Relaxed structures from a DFT study of C on Si's site in SiO2 (P3221)

They can include metastable forms, forms that only their symmetry keeps from distorting, and reference structures, such as a clean host or a free molecule. Many lattices were held, and may come from another functional. Learned potentials proposed many of the starting structures, and made any amorphous part.

A supercell with the defect (1 C, 48 O and 23 Si atoms), relaxed in HSE06:
72
Lattice="0 -8.5203 -5.416 0 8.5203 -5.416 9.8384 0 -5.416" pbc="T T T"
O 8.173 0.679 -13.849
O 6.285 -1.057 -13.303
O 8.776 3.154 -13.315
Si 7.318 0.002 -12.661
C 9.797 -4.258 -12.638
Si 9.727 4.262 -12.639
O 8.976 -3.256 -12.173
O 8.776 5.368 -11.964
O 6.522 1.116 -11.818
O 8.321 -0.778 -11.68
O 5.802 3.619 -11.494
O 3.091 -0.67 -11.4
Si 8.77 -2.154 -10.992
Si 3.655 -2.045 -10.762
Si 8.65 6.452 -10.776
Si 6.275 2.281 -10.731
O 2.683 2.593 -10.275
O 7.607 -5.961 -10.207
O 5.124 -1.784 -10.15
O 7.622 -2.625 -9.955
O 7.62 2.626 -9.905
O 5.122 1.787 -9.712
O 7.606 5.963 -9.655
O 2.684 -2.587 -9.587
Si 8.651 -6.451 -9.085
Si 6.276 -2.278 -9.131
Si 3.654 2.049 -9.1
Si 6.176 6.304 -9.004
Si 1.241 -2.368 -8.897
Si 8.771 2.159 -8.869
O 3.089 0.674 -8.462
O 5.803 -3.615 -8.366
O 5.599 4.962 -8.333
O 0.77 -3.794 -8.248
O 8.325 0.782 -8.178
O 6.525 -1.111 -8.046
O 3.918 -5.384 -7.877
O 3.73 3.16 -7.932
O 1.344 -1.206 -7.786
O 8.975 3.263 -7.69
Si 4.865 -4.258 -7.222
Si 2.278 -0.008 -7.241
Si 7.32 0.001 -7.2
Si 4.665 4.262 -7.223
O 1.345 -7.31 -6.66
O 3.918 -3.133 -6.569
O 6.286 1.06 -6.56
O 1.355 1.096 -6.52
O 3.73 5.363 -6.513
O 0.766 -4.724 -6.193
O 3.303 -0.615 -6.153
O 0.836 3.625 -6.088
O 5.601 3.562 -6.114
O 8.172 -0.677 -6.011
Si 1.24 -6.149 -5.548
Si 3.788 -1.98 -5.451
Si 6.177 2.22 -5.442
Si 1.32 2.256 -5.401
O 0.29 -1.844 -4.789
O 5.215 -1.7 -4.773
O 2.77 2.462 -4.737
O 0.234 6.642 -4.638
O 0.235 -6.641 -4.391
O 2.77 -2.457 -4.293
O 5.215 1.705 -4.258
O 0.29 1.85 -4.24
Si 1.32 -2.252 -3.629
Si 3.788 1.985 -3.58
O 0.835 -3.622 -2.943
O 3.303 0.619 -2.879
O 1.356 -1.092 -2.509
Si 2.279 0.012 -1.79

A supercell with the defect (1 C, 48 O and 23 Si atoms), relaxed in PBEsol:
72
Lattice="0 -8.5203 -5.416 0 8.5203 -5.416 9.8384 0 -5.416" pbc="T T T"
O 8.164 0.639 -13.88
O 6.253 -1.083 -13.279
O 8.744 3.123 -13.274
Si 7.297 -0.001 -12.664
C 9.795 -4.258 -12.639
Si 9.704 4.263 -12.639
O 8.97 -3.232 -12.205
O 8.744 5.403 -12.004
O 6.492 1.145 -11.854
O 8.305 -0.752 -11.647
O 5.776 3.66 -11.463
O 3.098 -0.63 -11.377
Si 8.786 -2.146 -10.989
Si 3.669 -2.027 -10.766
Si 8.658 6.47 -10.781
Si 6.282 2.302 -10.734
O 2.722 2.596 -10.299
O 7.641 -5.951 -10.233
O 5.163 -1.775 -10.185
O 7.663 -2.647 -9.919
O 7.661 2.651 -9.943
O 0.273 1.876 -9.769
O 5.161 1.779 -9.675
O 2.722 -2.589 -9.562
O 7.641 5.954 -9.629
Si 8.658 -6.466 -9.08
Si 6.284 -2.299 -9.128
Si 3.667 2.033 -9.095
Si 6.182 6.287 -9.01
Si 1.252 -2.376 -8.901
Si 8.784 2.151 -8.873
O 3.096 0.636 -8.484
O 5.779 -3.657 -8.399
O 5.591 4.923 -8.368
O 0.772 -3.823 -8.273
O 8.303 0.758 -8.214
O 6.494 -1.143 -8.007
O 3.701 3.134 -7.899
O 3.872 -5.409 -7.844
O 1.318 -1.219 -7.764
O 8.969 3.238 -7.658
Si 4.831 -4.257 -7.223
Si 2.261 -0.003 -7.24
Si 7.297 0.005 -7.197
Si 4.649 4.263 -7.223
O 1.318 -7.297 -6.68
O 3.875 -3.103 -6.603
O 1.326 1.135 -6.563
O 6.252 1.085 -6.581
O 3.703 5.392 -6.546
O 0.77 -4.693 -6.171
O 3.279 -0.577 -6.109
O 5.592 3.601 -6.079
O 8.165 -0.634 -5.981
O 0.818 3.671 -6.049
Si 1.251 -6.139 -5.544
Si 3.789 -1.967 -5.447
Si 6.182 2.237 -5.435
Si 1.328 2.276 -5.407
O 0.335 -1.826 -4.816
O 5.251 -1.696 -4.811
O 2.808 2.477 -4.78
O 0.272 6.649 -4.675
O 2.81 -2.472 -4.25
O 5.25 1.704 -4.218
O 0.333 1.83 -4.213
Si 1.33 -2.271 -3.622
Si 3.787 1.974 -3.583
O 0.82 -3.667 -2.979
O 3.28 0.584 -2.92
O 1.328 -1.13 -2.466
Si 2.263 0.009 -1.789

A supercell with the defect (1 C, 48 O and 23 Si atoms), relaxed in RPBE:
72
Lattice="0 -8.5203 -5.416 0 8.5203 -5.416 9.8384 0 -5.416" pbc="T T T"
O 8.173 0.611 -13.88
O 6.236 -1.097 -13.267
O 8.729 3.108 -13.256
Si 7.282 -0.004 -12.659
C 9.777 -4.258 -12.638
Si 9.693 4.264 -12.639
O 8.942 -3.223 -12.206
O 8.729 5.419 -12.023
O 6.457 1.163 -11.887
O 8.278 -0.731 -11.604
O 3.112 -0.611 -11.368
O 5.759 3.682 -11.447
Si 8.782 -2.137 -10.972
Si 3.681 -2.021 -10.77
Si 8.667 6.488 -10.791
Si 6.281 2.31 -10.743
O 2.741 2.606 -10.301
O 7.665 -5.956 -10.239
O 5.186 -1.764 -10.2
O 7.683 2.663 -9.981
O 7.685 -2.658 -9.878
O 5.185 1.768 -9.659
O 0.297 1.858 -9.745
O 2.741 -2.599 -9.559
O 7.664 5.961 -9.623
Si 8.668 -6.483 -9.071
Si 6.282 -2.306 -9.117
Si 3.68 2.027 -9.09
Si 6.191 6.279 -9.016
Si 1.259 -2.377 -8.909
Si 8.782 2.142 -8.888
O 3.109 0.617 -8.493
O 5.761 -3.678 -8.412
O 5.607 4.898 -8.386
O 0.762 -3.83 -8.287
O 8.279 0.735 -8.257
O 6.458 -1.158 -7.974
O 3.704 3.121 -7.879
O 3.845 -5.422 -7.829
O 1.311 -1.221 -7.762
O 8.943 3.227 -7.654
Si 4.808 -4.258 -7.222
Si 2.258 0 -7.242
Si 7.282 0.009 -7.202
Si 4.66 4.264 -7.223
O 1.313 -7.293 -6.683
O 3.847 -3.091 -6.617
O 1.311 1.15 -6.586
O 6.237 1.104 -6.594
O 3.704 5.405 -6.565
O 0.761 -4.685 -6.157
O 3.274 -0.557 -6.091
O 5.61 3.63 -6.061
O 8.173 -0.605 -5.98
O 0.811 3.691 -6.034
Si 1.259 -6.138 -5.535
Si 3.788 -1.96 -5.445
Si 6.192 2.248 -5.431
Si 1.33 2.282 -5.412
O 0.349 -1.808 -4.824
O 5.266 -1.696 -4.826
O 2.821 2.483 -4.796
O 0.296 6.665 -4.7
O 2.823 -2.476 -4.234
O 5.266 1.706 -4.204
O 0.348 1.813 -4.207
Si 1.331 -2.276 -3.618
Si 3.788 1.968 -3.585
O 0.813 -3.685 -2.995
O 3.276 0.563 -2.938
O 1.314 -1.143 -2.444
Si 2.261 0.006 -1.788

A supercell with the defect (1 C, 48 O and 23 Si atoms), relaxed in r2SCAN:
72
Lattice="0 -8.5203 -5.416 0 8.5203 -5.416 9.8384 0 -5.416" pbc="T T T"
O 8.169 0.663 -13.859
O 6.274 -1.069 -13.295
O 8.762 3.141 -13.299
Si 7.307 0.001 -12.662
C 9.795 -4.256 -12.64
Si 9.715 4.262 -12.639
O 8.972 -3.241 -12.186
O 8.764 5.384 -11.979
O 6.507 1.13 -11.836
O 8.307 -0.767 -11.662
O 5.786 3.636 -11.482
O 3.096 -0.652 -11.395
Si 8.776 -2.148 -10.987
Si 3.664 -2.035 -10.767
Si 8.656 6.463 -10.78
Si 6.278 2.291 -10.735
O 2.701 2.586 -10.283
O 7.622 -5.964 -10.218
O 5.144 -1.784 -10.168
O 7.642 -2.632 -9.933
O 7.641 2.634 -9.929
O 5.142 1.789 -9.695
O 2.703 -2.581 -9.579
O 7.624 5.966 -9.644
Si 8.654 -6.459 -9.082
Si 6.279 -2.288 -9.128
Si 3.663 2.041 -9.096
Si 6.181 6.295 -9.007
Si 1.248 -2.369 -8.902
Si 8.776 2.154 -8.873
O 3.096 0.659 -8.465
O 5.785 -3.631 -8.38
O 0.772 -3.804 -8.265
O 5.599 4.945 -8.346
O 8.308 0.774 -8.196
O 6.508 -1.126 -8.027
O 3.896 -5.396 -7.864
O 3.721 3.15 -7.918
O 1.336 -1.21 -7.78
O 8.969 3.251 -7.678
Si 4.845 -4.258 -7.223
Si 2.271 -0.007 -7.238
Si 7.307 0.003 -7.199
Si 4.66 4.262 -7.223
O 1.335 -7.305 -6.667
O 3.896 -3.122 -6.581
O 6.271 1.071 -6.566
O 1.344 1.112 -6.536
O 3.722 5.377 -6.529
O 0.77 -4.711 -6.183
O 3.289 -0.602 -6.131
O 0.825 3.642 -6.072
O 5.595 3.577 -6.098
O 8.168 -0.659 -6.002
Si 1.247 -6.146 -5.545
Si 3.788 -1.977 -5.447
Si 6.179 2.227 -5.438
Si 1.324 2.265 -5.403
O 0.311 -1.842 -4.802
O 5.231 -1.707 -4.789
O 2.787 2.466 -4.757
O 0.253 6.644 -4.657
O 0.251 -6.639 -4.374
O 2.787 -2.462 -4.271
O 5.23 1.709 -4.239
O 0.311 1.845 -4.225
Si 1.325 -2.262 -3.625
Si 3.787 1.98 -3.582
O 0.827 -3.64 -2.956
O 3.288 0.606 -2.899
O 1.345 -1.109 -2.491
Si 2.271 0.011 -1.791
